Relaxed structures: Im-3m Ta(110) on P63/mmc WS2(0001)

6 cells of Ta(110) on 5 of WS2(0001), with [1-1-1] along [1-100]; the film is strained by −1.9% and −3.8% in the plane and +3.1% along its normal. The learned potential PET-MAD placed the film on the substrate, for up to three pairs of terminations. DFT then relaxed up to 6 Å on each side of the interface, with the rest of the substrate held and the rest of the film rigid, and the same atoms of each slab alone.

The interface (S40Ta30W20), relaxed in r2SCAN+rVV10:
90
Lattice="0 5.4861 0 -7.9185 -2.7431 0 0 0 48" pbc="T T F"
S -6.334 -1.83 7.264
S -7.917 0.913 7.264
S -4.75 0.913 7.264
S -1.582 0.913 7.264
S -3.166 3.656 7.264
W -4.752 -0.916 8.826
W -6.335 1.827 8.826
W -3.168 1.827 8.826
W -0.001 1.827 8.826
W -1.584 4.57 8.826
S -6.335 -1.829 10.388
S -4.751 0.914 10.388
S -1.584 0.914 10.388
S -3.167 3.657 10.388
S 0 3.657 10.388
S -4.751 -0.914 13.441
S -6.335 1.829 13.441
S -3.167 1.829 13.441
S 0 1.829 13.441
S -1.584 4.572 13.441
W -6.335 -1.829 15.002
W -4.751 0.914 15.002
W -1.584 0.914 15.002
W -3.167 3.657 15.002
W 0 3.657 15.002
S -4.751 -0.914 16.564
S -6.335 1.829 16.564
S -3.167 1.829 16.564
S 0 1.829 16.564
S -1.584 4.572 16.564
S -6.335 -1.829 19.65
S -4.751 0.914 19.65
S -1.584 0.914 19.65
S -3.167 3.657 19.65
S 0 3.657 19.65
W -4.751 -0.914 21.212
W -6.335 1.829 21.212
W -3.167 1.829 21.212
W 0 1.829 21.212
W -1.584 4.572 21.212
S -6.335 -1.829 22.774
S -4.751 0.914 22.774
S -1.584 0.914 22.774
S -3.167 3.657 22.774
S 0 3.657 22.774
S -3.218 1.825 25.833
S -4.808 -0.913 25.858
S -6.373 1.811 25.916
S -0.008 1.841 25.861
S -1.595 4.531 25.857
W -6.373 -1.825 27.429
W -4.761 0.898 27.43
W -1.606 0.9 27.365
W -3.224 3.66 27.393
W -0.036 3.634 27.466
S -3.162 1.838 28.962
S -0.063 1.771 29.005
S -1.669 4.598 29.037
S -4.762 -0.922 29.119
S -6.294 1.826 29.195
Ta -0.116 3.96 31.175
Ta -5.381 3.04 31.317
Ta -2.716 -0.641 31.352
Ta -5.36 0.287 31.352
Ta -0.103 1.249 31.425
Ta -2.771 2.088 31.392
Ta -6.694 -0.606 33.742
Ta -1.44 0.295 33.745
Ta -6.724 2.133 33.699
Ta -1.409 3.047 33.742
Ta -4.07 3.95 33.739
Ta -4.078 1.21 33.754
Ta -2.752 -0.61 36.135
Ta -5.391 0.304 36.135
Ta -0.112 1.219 36.135
Ta -2.752 2.133 36.135
Ta -5.391 3.047 36.135
Ta -0.112 3.962 36.135
Ta -6.711 -0.609 38.557
Ta -1.432 0.306 38.557
Ta -4.071 1.22 38.557
Ta -6.711 2.134 38.557
Ta -1.432 3.049 38.557
Ta -4.071 3.963 38.557
Ta -2.752 -0.611 40.841
Ta -5.391 0.303 40.841
Ta -0.112 1.218 40.841
Ta -2.752 2.132 40.841
Ta -5.391 3.046 40.841
Ta -0.112 3.961 40.841

The strained slab of Im-3m Ta(110) alone (Ta30), relaxed in r2SCAN+rVV10:
30
Lattice="0 5.4861 0 -7.9185 -2.7431 0 0 0 23.04" pbc="T T F"
Ta -2.797 -0.647 6.787
Ta -5.437 0.267 6.787
Ta -0.158 1.182 6.787
Ta -2.797 2.096 6.787
Ta -5.437 3.01 6.787
Ta -0.158 3.925 6.787
Ta -6.756 -0.647 9.139
Ta -1.477 0.267 9.138
Ta -4.117 1.181 9.139
Ta -6.756 2.096 9.139
Ta -1.477 3.01 9.138
Ta -4.117 3.925 9.138
Ta -2.797 -0.647 11.521
Ta -5.436 0.267 11.521
Ta -0.157 1.181 11.521
Ta -2.797 2.096 11.521
Ta -5.436 3.01 11.521
Ta -0.157 3.924 11.521
Ta -6.756 -0.646 13.943
Ta -1.477 0.268 13.943
Ta -4.117 1.183 13.943
Ta -6.756 2.097 13.943
Ta -1.477 3.011 13.943
Ta -4.117 3.926 13.943
Ta -2.797 -0.649 16.228
Ta -5.437 0.266 16.228
Ta -0.158 1.18 16.228
Ta -2.797 2.095 16.228
Ta -5.437 3.009 16.228
Ta -0.158 3.923 16.228
